Relaxed surfaces of TaCu3S2Se2 (F-43m)

Miller indices refer to the conventional cell with roughly a = 11.2 Å. A slab's termination, or an adsorbate's site, needn't be the most stable one. Unless it was free, the lattice is the bulk crystal's, which may come from another functional.

A (100) slab (12 Cu, 8 S, 8 Se and 4 Ta atoms), relaxed in r2SCAN:
32
Lattice="7.8944 0 0 0 7.8944 0 0 0 26.1346" pbc="T T F"
Cu 0 0 7.785
Se 2.019 0 8.915
Se 5.876 0 8.915
S 1.987 3.947 8.968
S 5.908 3.947 8.968
Ta 3.947 3.947 10.153
Cu 1.944 2.051 10.298
Cu 5.951 2.051 10.298
Cu 1.944 5.844 10.298
Cu 5.951 5.844 10.298
Ta 0 0 10.378
S 3.947 2.083 11.538
S 3.947 5.812 11.538
Se 0 1.994 11.766
Se 0 5.9 11.766
Cu 3.947 3.947 12.939
Cu 0 0 13.195
Se 1.953 3.947 14.369
Se 5.941 3.947 14.369
S 1.864 0 14.597
S 6.03 0 14.597
Cu 1.896 2.003 15.837
Cu 5.998 2.003 15.837
Ta 3.947 3.947 15.756
Cu 1.896 5.891 15.837
Cu 5.998 5.891 15.837
Ta 0 0 15.981
Se 3.947 1.928 17.22
S 0 1.961 17.166
S 0 5.934 17.166
Se 3.947 5.966 17.22
Cu 3.947 3.947 18.349

A (100) slab (12 Cu, 8 S, 8 Se and 4 Ta atoms), relaxed in r2SCAN with the first 16 atoms held:
32
Lattice="7.8944 0 0 0 7.8944 0 0 0 24.7185" pbc="T T F"
Ta 0 0 10.276
Cu 1.998 1.998 10.276
Cu 5.896 1.998 10.276
Ta 3.947 3.947 10.276
Cu 1.998 5.896 10.276
Cu 5.896 5.896 10.276
S 3.947 2.065 11.607
S 3.947 5.83 11.607
Se 0 1.994 11.686
Se 0 5.9 11.686
Cu 3.947 3.947 13.032
Cu 0 0 13.102
Se 1.953 3.947 14.448
Se 5.941 3.947 14.448
S 1.882 0 14.527
S 6.012 0 14.527
Cu 0 0 7.687
Cu 3.947 3.947 7.713
Se 2.034 0 8.811
Se 5.86 0 8.811
S 2.048 3.947 8.885
S 5.846 3.947 8.885
Ta 0 0 15.9
Cu 1.956 1.946 15.865
Cu 5.938 1.946 15.865
Ta 3.947 3.947 15.891
Cu 1.956 5.948 15.865
Cu 5.938 5.948 15.865
S 0 1.92 17.118
S 0 5.974 17.118
Se 3.947 1.967 17.248
Se 3.947 5.927 17.248
